Relaxed structures from a DFT study of NH3 adsorbed on a free monolayer of WS2

They can include metastable forms and reference structures, such as a clean host or a free molecule. Learned potentials proposed many of the starting structures, and made any amorphous part.

A slab (H3NS32W16), relaxed in r2SCAN+rVV10 with the first atom held:
52
Lattice="12.6823 0 0 -6.3411 10.9832 0 0 0 20" pbc="T T F"
S 1.585 0.915 5
S 4.753 0.913 5.003
S 7.925 0.911 5.002
S 11.097 0.913 5.003
S 0.001 3.656 5
S 3.167 3.656 5
S 6.339 3.656 4.998
S 9.509 3.656 4.997
S -1.585 6.405 4.997
S 1.584 6.402 5.003
S 4.753 6.405 4.998
S 7.925 6.404 4.997
S 3.168 9.15 5.002
S -3.17 9.15 4.997
S -0.001 9.15 5.001
S 6.338 9.15 4.998
W 0.001 1.828 6.566
W 3.168 1.829 6.567
W 6.339 1.827 6.563
W 9.51 1.828 6.563
W -1.587 4.573 6.556
W 1.585 4.571 6.566
W 4.753 4.573 6.558
W 7.925 4.573 6.559
W -3.172 7.319 6.559
W -0.002 7.319 6.563
W 3.169 7.319 6.563
W 6.339 7.319 6.559
W -4.757 10.065 6.557
W -1.587 10.065 6.563
W 1.584 10.065 6.564
W 4.754 10.065 6.563
S 1.584 0.906 8.125
S 4.754 0.912 8.127
S 7.925 0.913 8.126
S 11.096 0.912 8.127
S -0.007 3.661 8.123
S 3.173 3.66 8.127
S 6.339 3.66 8.123
S 9.511 3.66 8.122
S -1.588 6.402 8.122
S 1.584 6.403 8.127
S 4.755 6.402 8.123
S 7.925 6.404 8.121
S -3.174 9.149 8.122
S -0.002 9.149 8.125
S 3.17 9.149 8.126
S 6.342 9.149 8.122
N 1.44 2.746 10.939
H 0.557 2.266 11.07
H 1.305 3.698 11.259
H 2.107 2.314 11.568

A slab (H3NS32W16), relaxed in r2SCAN+rVV10 with the first atom held:
52
Lattice="12.6823 0 0 -6.3411 10.9832 0 0 0 20" pbc="T T F"
S 1.585 0.915 5
S 4.756 0.915 5
S 7.926 0.915 4.999
S 11.098 0.913 4.999
S 0 3.661 4.999
S 3.171 3.661 5
S 6.341 3.661 5
S 9.512 3.661 4.999
S -1.585 6.407 4.999
S 1.585 6.406 4.999
S 4.756 6.407 5
S 7.927 6.407 4.999
S -3.171 9.152 4.999
S -0.001 9.152 4.998
S 3.172 9.153 4.999
S 6.34 9.154 4.998
W -0.001 1.83 6.561
W 3.17 1.83 6.562
W 6.341 1.83 6.562
W 9.514 1.83 6.561
W -1.585 4.576 6.561
W 1.585 4.576 6.562
W 4.756 4.576 6.562
W 7.926 4.576 6.562
W -3.171 7.322 6.561
W 0 7.322 6.561
W 3.17 7.322 6.56
W 6.342 7.324 6.56
W -4.757 10.067 6.561
W -1.585 10.068 6.562
W 1.585 10.067 6.56
W 4.757 10.068 6.566
S 1.584 0.914 8.124
S 4.756 0.915 8.124
S 7.928 0.914 8.123
S 11.097 0.915 8.126
S 0 3.66 8.124
S 3.17 3.661 8.124
S 6.341 3.661 8.124
S 9.512 3.66 8.123
S -1.585 6.407 8.123
S 1.585 6.407 8.123
S 4.756 6.409 8.123
S 7.926 6.408 8.123
S -3.172 9.152 8.124
S 0 9.152 8.123
S 3.17 9.152 8.122
S 6.342 9.153 8.126
N 4.607 9.973 11.016
H 4.488 8.972 11.121
H 3.69 10.388 11.136
H 5.176 10.286 11.794

A slab (H3NS32W16), relaxed in r2SCAN+rVV10 with the first atom held:
52
Lattice="12.6823 0 0 -6.3411 10.9832 0 0 0 20" pbc="T T F"
S 1.585 0.915 5
S 4.754 0.912 5.005
S 7.924 0.916 5
S 11.096 0.914 5
S 0 3.661 5
S 3.17 3.66 5.004
S 6.339 3.66 5.004
S 9.508 3.661 5
S -1.587 6.409 5.003
S 1.582 6.406 5.005
S 4.755 6.405 5.004
S 7.927 6.407 5.005
S -3.17 9.15 5.003
S -0.004 9.15 5.003
S 3.17 9.149 5
S 6.339 9.149 5
W -0.001 1.829 6.562
W 3.169 1.829 6.565
W 6.34 1.829 6.565
W 9.51 1.83 6.562
W -1.587 4.576 6.56
W 1.584 4.575 6.566
W 4.754 4.575 6.567
W 7.925 4.575 6.566
W -3.17 7.322 6.57
W -0.003 7.321 6.569
W 3.169 7.321 6.565
W 6.34 7.321 6.566
W -4.757 10.066 6.56
W -1.587 10.065 6.569
W 1.584 10.067 6.559
W 4.755 10.067 6.562
S 1.583 0.912 8.125
S 4.754 0.914 8.129
S 7.926 0.913 8.124
S 11.096 0.914 8.123
S -0.003 3.66 8.125
S 3.169 3.659 8.128
S 6.34 3.66 8.128
S 9.512 3.66 8.125
S -1.587 6.401 8.128
S 1.584 6.406 8.129
S 4.754 6.406 8.128
S 7.925 6.406 8.13
S -3.177 9.154 8.128
S 0.004 9.155 8.126
S 3.169 9.153 8.124
S 6.34 9.153 8.125
N -1.493 8.303 10.939
H -1.434 9.292 11.149
H -0.594 7.899 11.175
H -2.172 7.906 11.578

A slab (H3NS32W16), relaxed in r2SCAN+rVV10 with the first atom held:
52
Lattice="12.6823 0 0 -6.3411 10.9832 0 0 0 20" pbc="T T F"
S 1.585 0.915 5
S 4.759 0.914 4.997
S 7.929 0.914 4.997
S 11.102 0.915 5
S 0.003 3.66 5.003
S 3.171 3.663 4.997
S 6.344 3.662 4.996
S 9.516 3.663 4.997
S -1.582 6.408 5.001
S 1.587 6.408 5.001
S 4.756 6.409 4.997
S 7.931 6.408 4.997
S -3.17 9.155 5.002
S 0.003 9.153 5.001
S 3.175 9.155 5.002
S 6.344 9.157 5
W 0.003 1.83 6.567
W 3.173 1.831 6.557
W 6.344 1.831 6.559
W 9.514 1.831 6.557
W -1.583 4.577 6.563
W 1.588 4.577 6.563
W 4.758 4.577 6.558
W 7.929 4.577 6.559
W -3.168 7.323 6.562
W 0.003 7.323 6.564
W 3.173 7.323 6.562
W 6.344 7.323 6.556
W -4.755 10.07 6.566
W -1.583 10.069 6.563
W 1.588 10.069 6.563
W 4.76 10.07 6.566
S 1.593 0.919 8.125
S 4.758 0.918 8.122
S 7.93 0.918 8.122
S 11.095 0.919 8.125
S 0.003 3.662 8.127
S 3.175 3.661 8.122
S 6.344 3.662 8.12
S 9.513 3.661 8.122
S -1.583 6.408 8.125
S 1.589 6.408 8.125
S 4.761 6.407 8.121
S 7.927 6.407 8.121
S 6.344 9.147 8.124
S -3.168 9.154 8.126
S 0.003 9.154 8.125
S 3.173 9.154 8.126
N 6.345 10.951 10.92
H -5.523 10.446 11.251
H 5.531 10.447 11.252
H 0.004 0.868 11.384
